Relaxed crystal structures

MnAu2Sn3 (P63/mmc), relaxed in r2SCAN:
{"group": "P6_3/mmc", "cell": {"a": 4.326, "c": 16.441}, "sites": [["Mn", "2a", 0, 0, 0], ["Au", "4e", 0, 0, 0.163], ["Sn", "2c", "1/3", "2/3", 0.25], ["Sn", "4f", "1/3", "2/3", 0.5809]]}

MnAu2Sn3 (P-4m2), relaxed in r2SCAN:
{"group": "P-4m2", "cell": {"a": 4.607, "c": 6.592}, "sites": [["Mn", "1a", 0, 0, 0], ["Sn", "1b", 0.5, 0.5, 0], ["Sn", "1c", 0.5, 0.5, 0.5], ["Sn", "1d", 0, 0, 0.5], ["Au", "2g", 0, 0.5, 0.2359]]}

MnAu2Sn3 (C2221), relaxed in r2SCAN:
{"group": "C222_1", "cell": {"a": 12.262, "b": 6.632, "c": 6.623}, "sites": [["Au", "4a", 0.1202, 0, 0], ["Au", "4a", 0.3775, 0, 0], ["Mn", "4b", 0, 0.2518, 0.25], ["Sn", "4b", 0, 0.7513, 0.25], ["Sn", "8c", 0.2626, 0.1559, 0.6565]]}

AuSn2 (Cmce), no spin, relaxed in r2SCAN:
{"group": "Cmce", "cell": {"a": 12.499, "b": 6.927, "c": 6.817}, "sites": [["Au", "8d", 0.1226, 0, 0], ["Sn", "8e", 0.25, 0.2432, 0.25], ["Sn", "8f", 0, 0.1506, 0.342]]}

MnAu2Sn3 (P3m1), relaxed in r2SCAN:
{"group": "P3m1", "cell": {"a": 4.482, "c": 8.577}, "sites": [["Sn", "1a", 0, 0, 0], ["Au", "1b", "1/3", "2/3", 0.096], ["Mn", "1c", "2/3", "1/3", 0.1916], ["Sn", "1b", "1/3", "2/3", 0.4147], ["Au", "1c", "2/3", "1/3", 0.5311], ["Sn", "1a", 0, 0, 0.6641]]}

MnAu2Sn3 (P3m1), relaxed in r2SCAN:
{"group": "P3m1", "cell": {"a": 4.466, "c": 109.027}, "sites": [["Sn", "1a", 0, 0, 0], ["Au", "1b", "1/3", "2/3", 0.008], ["Mn", "1c", "2/3", "1/3", 0.0157], ["Sn", "1b", "1/3", "2/3", 0.0331], ["Au", "1c", "2/3", "1/3", 0.0413], ["Mn", "1a", 0, 0, 0.0499], ["Sn", "1c", "2/3", "1/3", 0.0665], ["Au", "1a", 0, 0, 0.0752], ["Mn", "1b", "1/3", "2/3", 0.0836], ["Sn", "1a", 0, 0, 0.1004], ["Au", "1b", "1/3", "2/3", 0.1088], ["Mn", "1c", "2/3", "1/3", 0.1173], ["Sn", "1b", "1/3", "2/3", 0.1341], ["Au", "1c", "2/3", "1/3", 0.1426], ["Mn", "1a", 0, 0, 0.1511], ["Sn", "1c", "2/3", "1/3", 0.1678], ["Au", "1a", 0, 0, 0.1763], ["Mn", "1b", "1/3", "2/3", 0.1848], ["Sn", "1a", 0, 0, 0.2015], ["Au", "1b", "1/3", "2/3", 0.21], ["Mn", "1c", "2/3", "1/3", 0.2185], ["Sn", "1b", "1/3", "2/3", 0.2352], ["Au", "1c", "2/3", "1/3", 0.2438], ["Mn", "1a", 0, 0, 0.2523], ["Sn", "1c", "2/3", "1/3", 0.269], ["Au", "1a", 0, 0, 0.2775], ["Mn", "1b", "1/3", "2/3", 0.286], ["Sn", "1a", 0, 0, 0.3027], ["Au", "1b", "1/3", "2/3", 0.3112], ["Mn", "1c", "2/3", "1/3", 0.3197], ["Sn", "1b", "1/3", "2/3", 0.3364], ["Au", "1c", "2/3", "1/3", 0.3449], ["Mn", "1a", 0, 0, 0.3534], ["Sn", "1c", "2/3", "1/3", 0.3701], ["Au", "1a", 0, 0, 0.3786], ["Mn", "1b", "1/3", "2/3", 0.3871], ["Sn", "1a", 0, 0, 0.4039], ["Au", "1b", "1/3", "2/3", 0.4123], ["Mn", "1c", "2/3", "1/3", 0.4209], ["Sn", "1b", "1/3", "2/3", 0.4374], ["Au", "1c", "2/3", "1/3", 0.4463], ["Sn", "1a", 0, 0, 0.46], ["Au", "1c", "2/3", "1/3", 0.4722], ["Sn", "1b", "1/3", "2/3", 0.4853], ["Au", "1c", "2/3", "1/3", 0.4976], ["Sn", "1a", 0, 0, 0.5102], ["Au", "1c", "2/3", "1/3", 0.5229], ["Sn", "1b", "1/3", "2/3", 0.5355], ["Au", "1c", "2/3", "1/3", 0.5482], ["Sn", "1a", 0, 0, 0.5609], ["Au", "1c", "2/3", "1/3", 0.5734], ["Sn", "1b", "1/3", "2/3", 0.5861], ["Au", "1c", "2/3", "1/3", 0.5987], ["Sn", "1a", 0, 0, 0.6113], ["Au", "1c", "2/3", "1/3", 0.6239], ["Sn", "1b", "1/3", "2/3", 0.6365], ["Au", "1c", "2/3", "1/3", 0.6492], ["Sn", "1a", 0, 0, 0.6619], ["Au", "1c", "2/3", "1/3", 0.6745], ["Sn", "1b", "1/3", "2/3", 0.6872], ["Au", "1c", "2/3", "1/3", 0.6998], ["Sn", "1a", 0, 0, 0.7121], ["Au", "1c", "2/3", "1/3", 0.7251], ["Sn", "1b", "1/3", "2/3", 0.7379], ["Au", "1c", "2/3", "1/3", 0.7511], ["Sn", "1a", 0, 0, 0.7601], ["Sn", "1a", 0, 0, 0.7863], ["Sn", "1b", "1/3", "2/3", 0.7959], ["Sn", "1b", "1/3", "2/3", 0.8219], ["Sn", "1c", "2/3", "1/3", 0.8316], ["Sn", "1c", "2/3", "1/3", 0.8575], ["Sn", "1a", 0, 0, 0.8672], ["Sn", "1a", 0, 0, 0.8931], ["Sn", "1b", "1/3", "2/3", 0.9028], ["Sn", "1b", "1/3", "2/3", 0.9287], ["Sn", "1c", "2/3", "1/3", 0.9384], ["Sn", "1c", "2/3", "1/3", 0.9643], ["Sn", "1a", 0, 0, 0.974]]}

Au2Sn3 (P63/mmc), no spin, relaxed in r2SCAN:
{"group": "P6_3/mmc", "cell": {"a": 4.269, "c": 16.502}, "sites": [["Sn", "4e", 0, 0, 0.0879], ["Au", "4f", "1/3", "2/3", 0.1597], ["Sn", "2d", "1/3", "2/3", 0.75]]}

MnAu2Sn3 (P3m1), relaxed in r2SCAN:
{"group": "P3m1", "cell": {"a": 4.423, "c": 112.616}, "sites": [["Sn", "1a", 0, 0, 0], ["Au", "1b", "1/3", "2/3", 0.0082], ["Mn", "1c", "2/3", "1/3", 0.0159], ["Sn", "1b", "1/3", "2/3", 0.0325], ["Au", "1c", "2/3", "1/3", 0.0407], ["Mn", "1a", 0, 0, 0.0493], ["Sn", "1c", "2/3", "1/3", 0.0651], ["Au", "1a", 0, 0, 0.0738], ["Mn", "1b", "1/3", "2/3", 0.0823], ["Sn", "1a", 0, 0, 0.0982], ["Au", "1b", "1/3", "2/3", 0.1067], ["Mn", "1c", "2/3", "1/3", 0.1152], ["Sn", "1b", "1/3", "2/3", 0.1312], ["Au", "1c", "2/3", "1/3", 0.1397], ["Mn", "1a", 0, 0, 0.1482], ["Sn", "1c", "2/3", "1/3", 0.1641], ["Au", "1a", 0, 0, 0.1727], ["Mn", "1b", "1/3", "2/3", 0.1811], ["Sn", "1a", 0, 0, 0.1971], ["Au", "1b", "1/3", "2/3", 0.2056], ["Mn", "1c", "2/3", "1/3", 0.2141], ["Sn", "1b", "1/3", "2/3", 0.23], ["Au", "1c", "2/3", "1/3", 0.2386], ["Mn", "1a", 0, 0, 0.247], ["Sn", "1c", "2/3", "1/3", 0.263], ["Au", "1a", 0, 0, 0.2715], ["Mn", "1b", "1/3", "2/3", 0.28], ["Sn", "1a", 0, 0, 0.2959], ["Au", "1b", "1/3", "2/3", 0.3045], ["Mn", "1c", "2/3", "1/3", 0.3129], ["Sn", "1b", "1/3", "2/3", 0.3289], ["Au", "1c", "2/3", "1/3", 0.3374], ["Mn", "1a", 0, 0, 0.3459], ["Sn", "1c", "2/3", "1/3", 0.3618], ["Au", "1a", 0, 0, 0.3704], ["Mn", "1b", "1/3", "2/3", 0.3788], ["Sn", "1a", 0, 0, 0.3948], ["Au", "1b", "1/3", "2/3", 0.4033], ["Mn", "1c", "2/3", "1/3", 0.4117], ["Sn", "1b", "1/3", "2/3", 0.4277], ["Au", "1c", "2/3", "1/3", 0.437], ["Sn", "1a", 0, 0, 0.4474], ["Sn", "1a", 0, 0, 0.4732], ["Au", "1b", "1/3", "2/3", 0.4824], ["Sn", "1c", "2/3", "1/3", 0.496], ["Au", "1b", "1/3", "2/3", 0.5086], ["Sn", "1a", 0, 0, 0.5179], ["Sn", "1a", 0, 0, 0.5435], ["Au", "1c", "2/3", "1/3", 0.5529], ["Sn", "1b", "1/3", "2/3", 0.566], ["Au", "1c", "2/3", "1/3", 0.579], ["Sn", "1a", 0, 0, 0.5883], ["Sn", "1a", 0, 0, 0.6139], ["Au", "1b", "1/3", "2/3", 0.6233], ["Sn", "1c", "2/3", "1/3", 0.6364], ["Au", "1b", "1/3", "2/3", 0.6494], ["Sn", "1a", 0, 0, 0.6588], ["Sn", "1a", 0, 0, 0.6844], ["Au", "1c", "2/3", "1/3", 0.6938], ["Sn", "1b", "1/3", "2/3", 0.7069], ["Au", "1c", "2/3", "1/3", 0.7199], ["Sn", "1a", 0, 0, 0.7293], ["Sn", "1a", 0, 0, 0.7549], ["Au", "1b", "1/3", "2/3", 0.7643], ["Sn", "1c", "2/3", "1/3", 0.7773], ["Au", "1b", "1/3", "2/3", 0.7904], ["Sn", "1a", 0, 0, 0.7997], ["Sn", "1a", 0, 0, 0.8253], ["Au", "1c", "2/3", "1/3", 0.8348], ["Sn", "1b", "1/3", "2/3", 0.8474], ["Au", "1c", "2/3", "1/3", 0.8609], ["Sn", "1a", 0, 0, 0.8702], ["Sn", "1a", 0, 0, 0.8955], ["Sn", "1b", "1/3", "2/3", 0.9052], ["Sn", "1b", "1/3", "2/3", 0.9303], ["Sn", "1c", "2/3", "1/3", 0.9401], ["Sn", "1c", "2/3", "1/3", 0.9651], ["Sn", "1a", 0, 0, 0.9748]]}

MnAu2Sn3 (R-3c), relaxed in r2SCAN:
{"group": "R-3c", "cell": {"a": 7.503, "c": 16.483}, "sites": [["Mn", "6b", 0, 0, 0], ["Au", "12c", 0, 0, 0.1636], ["Sn", "18e", 0.3337, 0, 0.25]]}

MnAu2Sn3 (R3m), relaxed in r2SCAN:
{"group": "R3m", "cell": {"a": 4.586, "c": 23.083}, "sites": [["Sn", "3a", 0, 0, 0.002], ["Au", "3a", 0, 0, 0.3717], ["Mn", "3a", 0, 0, 0.7443], ["Sn", "3a", 0, 0, 0.489], ["Au", "3a", 0, 0, 0.8661], ["Sn", "3a", 0, 0, 0.2466]]}
